Relaxed structures from a DFT study of Ru(cyclo[C(CHCH3)CHCHCHCHCH]) adsorbed on Ru(0001)

They can include metastable forms and reference structures, such as a clean host or a free molecule. Learned potentials proposed many of the starting structures, and made any amorphous part.

A slab (C8H9Ru65), relaxed in rev-vdW-DF2 with the first 32 atoms held:
82
Lattice="10.8425 0 0 -5.4212 9.3898 0 0 0 25" pbc="T T F"
Ru 0 1.565 6
Ru 2.711 1.565 6
Ru 5.421 1.565 6
Ru 8.132 1.565 6
Ru -1.355 3.912 6
Ru 1.355 3.912 6
Ru 4.066 3.912 6
Ru 6.777 3.912 6
Ru -2.711 6.26 6
Ru 0 6.26 6
Ru 2.711 6.26 6
Ru 5.421 6.26 6
Ru -4.066 8.607 6
Ru -1.355 8.607 6
Ru 1.355 8.607 6
Ru 4.066 8.607 6
Ru 1.355 0.783 8.138
Ru 4.066 0.783 8.138
Ru 6.777 0.783 8.138
Ru 9.487 0.783 8.138
Ru 0 3.13 8.138
Ru 2.711 3.13 8.138
Ru 5.421 3.13 8.138
Ru 8.132 3.13 8.138
Ru -1.355 5.477 8.138
Ru 1.355 5.477 8.138
Ru 4.066 5.477 8.138
Ru 6.777 5.477 8.138
Ru -2.711 7.825 8.138
Ru 0 7.825 8.138
Ru 2.711 7.825 8.138
Ru 5.421 7.825 8.138
Ru 5.426 1.562 10.237
Ru 0.007 1.556 10.282
Ru 2.717 1.565 10.27
Ru 8.141 1.565 10.265
Ru -1.344 3.913 10.277
Ru 1.356 3.912 10.28
Ru 4.069 3.913 10.258
Ru 6.784 3.912 10.261
Ru -2.715 6.263 10.263
Ru 0.006 6.268 10.296
Ru 2.727 6.267 10.264
Ru 5.429 6.252 10.259
Ru -4.061 8.61 10.264
Ru -1.34 8.607 10.27
Ru 1.351 8.609 10.269
Ru 4.076 8.614 10.267
Ru 1.323 0.78 12.322
Ru 9.528 0.776 12.322
Ru 5.429 3.139 12.344
Ru 8.165 3.149 12.333
Ru 2.684 3.153 12.336
Ru 4.056 5.504 12.328
Ru 6.795 5.494 12.328
Ru -2.753 7.809 12.317
Ru 2.761 7.819 12.321
Ru 5.422 7.818 12.331
Ru 4.037 0.758 12.373
Ru 6.813 0.767 12.377
Ru 0.005 3.113 12.355
Ru -1.474 5.413 12.391
Ru 1.484 5.421 12.39
Ru 0.002 7.907 12.4
Ru 0.009 6.053 14.131
C 4.214 2.107 14.438
C 6.619 0.561 14.542
C 4.134 0.673 14.548
C 6.676 1.994 14.456
C 5.476 2.807 14.478
C -0.082 9.257 14.629
H 7.622 2.476 14.739
H 3.309 2.674 14.703
H 7.499 0.035 14.924
H 3.199 0.26 14.929
H 5.518 3.793 14.946
C -0.1 7.881 15.17
H -2.265 7.692 15.49
H 0.851 7.694 15.716
C -1.314 7.415 15.965
H -1.341 6.302 16.066
H -1.294 7.8 17

A slab (C8H9Ru65), relaxed in rev-vdW-DF2 with the first 32 atoms held:
82
Lattice="10.8425 0 0 -5.4212 9.3898 0 0 0 25" pbc="T T F"
Ru 0 1.565 6
Ru 2.711 1.565 6
Ru 5.421 1.565 6
Ru 8.132 1.565 6
Ru -1.355 3.912 6
Ru 1.355 3.912 6
Ru 4.066 3.912 6
Ru 6.777 3.912 6
Ru -2.711 6.26 6
Ru 0 6.26 6
Ru 2.711 6.26 6
Ru 5.421 6.26 6
Ru -4.066 8.607 6
Ru -1.355 8.607 6
Ru 1.355 8.607 6
Ru 4.066 8.607 6
Ru 1.355 0.783 8.138
Ru 4.066 0.783 8.138
Ru 6.777 0.783 8.138
Ru 9.487 0.783 8.138
Ru 0 3.13 8.138
Ru 2.711 3.13 8.138
Ru 5.421 3.13 8.138
Ru 8.132 3.13 8.138
Ru -1.355 5.477 8.138
Ru 1.355 5.477 8.138
Ru 4.066 5.477 8.138
Ru 6.777 5.477 8.138
Ru -2.711 7.825 8.138
Ru 0 7.825 8.138
Ru 2.711 7.825 8.138
Ru 5.421 7.825 8.138
Ru 5.416 6.266 10.242
Ru 0.01 1.566 10.269
Ru 2.718 1.563 10.27
Ru 5.426 1.564 10.272
Ru 8.128 1.561 10.258
Ru -1.356 3.91 10.27
Ru 1.364 3.917 10.265
Ru 4.072 3.913 10.261
Ru 6.783 3.913 10.285
Ru 0.003 6.249 10.267
Ru -2.708 6.269 10.265
Ru 2.709 6.26 10.271
Ru -4.059 8.602 10.267
Ru -1.347 8.607 10.257
Ru 1.363 8.601 10.273
Ru 4.08 8.6 10.267
Ru 1.33 0.799 12.314
Ru 4.061 0.822 12.336
Ru 6.804 0.793 12.328
Ru 9.485 0.789 12.327
Ru 0.028 3.112 12.333
Ru 2.71 3.139 12.335
Ru 1.384 5.448 12.319
Ru 4.051 5.479 12.332
Ru 2.761 7.84 12.318
Ru 5.411 7.812 12.323
Ru 8.275 3.024 12.378
Ru 5.287 3.051 12.387
Ru -1.321 5.47 12.411
Ru 6.738 5.602 12.35
Ru 0.052 7.843 12.39
Ru -2.743 7.853 12.44
Ru 6.928 4.007 14.031
C -1.734 8.599 14.427
C 0.031 6.869 14.503
C -0.322 8.249 14.5
C -0.992 5.838 14.613
C -2.749 7.593 14.637
H 3.416 0.241 14.695
H 1.049 6.589 14.794
C -2.351 6.223 14.915
H 0.381 8.993 14.883
H -0.662 4.875 15.015
H -3.711 7.928 15.026
C 7.607 5.303 15.597
H 5.711 6.388 15.657
H 8.174 4.538 16.162
C 6.381 5.825 16.326
H 5.797 4.993 16.746
H 6.657 6.488 17.166

A slab (C8H9Ru65), relaxed in rev-vdW-DF2 with the first 32 atoms held:
82
Lattice="10.8425 0 0 -5.4212 9.3898 0 0 0 25" pbc="T T F"
Ru 0 1.565 6
Ru 2.711 1.565 6
Ru 5.421 1.565 6
Ru 8.132 1.565 6
Ru -1.355 3.912 6
Ru 1.355 3.912 6
Ru 4.066 3.912 6
Ru 6.777 3.912 6
Ru -2.711 6.26 6
Ru 0 6.26 6
Ru 2.711 6.26 6
Ru 5.421 6.26 6
Ru -4.066 8.607 6
Ru -1.355 8.607 6
Ru 1.355 8.607 6
Ru 4.066 8.607 6
Ru 1.355 0.783 8.138
Ru 4.066 0.783 8.138
Ru 6.777 0.783 8.138
Ru 9.487 0.783 8.138
Ru 0 3.13 8.138
Ru 2.711 3.13 8.138
Ru 5.421 3.13 8.138
Ru 8.132 3.13 8.138
Ru -1.355 5.477 8.138
Ru 1.355 5.477 8.138
Ru 4.066 5.477 8.138
Ru 6.777 5.477 8.138
Ru -2.711 7.825 8.138
Ru 0 7.825 8.138
Ru 2.711 7.825 8.138
Ru 5.421 7.825 8.138
Ru -1.361 8.613 10.242
Ru 0.008 1.559 10.273
Ru 2.725 1.558 10.267
Ru 5.429 1.56 10.268
Ru 8.14 1.565 10.257
Ru -1.351 3.911 10.272
Ru 1.352 3.908 10.258
Ru 4.076 3.914 10.269
Ru 6.785 3.911 10.27
Ru -2.704 6.261 10.261
Ru 0.007 6.261 10.286
Ru 2.711 6.258 10.271
Ru 5.43 6.264 10.265
Ru -4.068 8.607 10.271
Ru 1.358 8.617 10.265
Ru 4.067 8.596 10.268
Ru 1.407 0.797 12.318
Ru 4.057 0.77 12.323
Ru 0.028 3.141 12.327
Ru 2.709 3.137 12.328
Ru 5.396 3.147 12.314
Ru 8.127 3.169 12.336
Ru 4.096 5.46 12.333
Ru 6.778 5.487 12.334
Ru -2.725 7.826 12.332
Ru 5.449 7.795 12.319
Ru 6.745 0.811 12.442
Ru 9.542 0.802 12.392
Ru -1.487 5.4 12.387
Ru 1.5 5.371 12.376
Ru 2.745 7.818 12.416
Ru -0.04 7.951 12.35
Ru 0.164 6.359 14.03
C 7.742 1.563 14.428
C 9.161 1.233 14.498
C 4.114 9.248 14.505
C 6.744 0.541 14.637
C 3.106 8.201 14.611
H 7.457 2.59 14.699
H 5.135 8.985 14.801
H -0.991 1.99 14.877
C 1.742 8.567 14.912
H 5.777 0.86 15.028
H 3.451 7.244 15.015
C 0.872 7.633 15.598
H -1.032 8.702 15.697
H 1.452 6.869 16.15
C -0.346 8.141 16.35
H -0.916 7.302 16.777
H -0.06 8.802 17.189
